Relaxed surfaces of PtTa3 (P4/nmm)

Miller indices refer to the conventional cell with roughly a = 3.3 Å, c = 12.6 Å. A slab's termination, or an adsorbate's site, needn't be the most stable one. Unless it was free, the lattice is the bulk crystal's, which may come from another functional.

A (001) slab (2 Pt and 6 Ta atoms), relaxed in r2SCAN:
8
Lattice="3.3487 0 0 0 3.3487 0 0 0 25.6513" pbc="T T F"
Pt 2.512 2.512 7.497
Ta 0.837 0.837 8.762
Ta 2.512 2.512 10.438
Ta 0.837 0.837 12.006
Ta 2.512 2.512 13.646
Ta 0.837 0.837 15.214
Ta 2.512 2.512 16.889
Pt 0.837 0.837 18.154
